Ba4TeSe3 (R-3m)

This crystal was built from Ba4SSe3 (R-3m; itself a constructed crystal) by replacing S by Te.

Method
Our DFT code relaxed the cell in r2SCAN, with our DFT code's soft PAW datasets, plane waves to 500 eV, Gaussian smearing of 0.02 eV. That geometry also served for the hybrid HSE06 (VASP). A copy was also relaxed with PBEsol (our DFT code) and the machine-learned potential SevenNet-l3i5.

Computing times, on virtual CPUs of a shared AMD EPYC server
Method | k-points | One run
r2SCAN (our DFT code) | 6×6×6 | 49 s on 1 CPU
PBEsol (our DFT code) | 6×6×6 | 46 s on 1 CPU
r2SCAN+D4 (our DFT code) | 6×6×6 | 39 s on 1 CPU
TASK (VASP) | 6×6×6 | not given
B3PW91 (VASP) | 3×3×3 | not given
HSE06 (VASP) | 3×3×3 | not given
SevenNet-l3i5 | n/a | under 1 s on 1 CPU
One run is the wall time to compute the 8-atom cell from scratch, at fixed geometry with those k-points, plus any analysis of its bands, orbitals and charges, which differs between methods.

Spin-orbit coupling is left out of the properties listed below, though the crystal holds Te.

Structure
Trigonal, R-3m (No. 166, hexagonal axes), with a = 4.769 Å, c = 46.834 Å
Te 3b (0, 0, 1/2)
Se 3a (0, 0, 0), 6c (0, 0, 0.2525)
Ba 6c (0, 0, 0.1213), 6c (0, 0, 0.3737)

Properties
Property | r2SCAN | HSE06 | PBEsol | SevenNet-l3i5
Band gap (eV) | 2.06 | 2.47 | 1.53 | n/a
Formation energy (eV/atom) | −2.313 | n/a | −1.996 | −1.998
Volume per atom (Å³) | 38.44 | n/a | 36.68 | 38.90
Mean static permittivity | 12.2 | n/a | 13.7 | n/a
Bulk modulus (GPa) | n/a | n/a | 38 | 32
Harmonic-mean electron mass (m_e) | 0.412 | n/a | 0.386 | n/a
Harmonic-mean hole mass (m_e) | 0.68 | n/a | 0.55 | n/a
Mean electronic permittivity | 4.93 | n/a | 5.74 | n/a
Shear modulus (GPa) | n/a | n/a | 21 | 14
Debye temperature from elasticity (K) | n/a | n/a | 203 | 167
Highest TO phonon at Γ (cm⁻¹) | 158 | n/a | 156 | 126

In r2SCAN the gap is indirect; the valence edge is mainly Te p and Se p; the conduction edge is mainly Ba d. TASK in the program VASP disagrees on the band gap, giving 3.13 eV.

Stability
At 0 K, r2SCAN finds no imaginary vibration at the zone centre.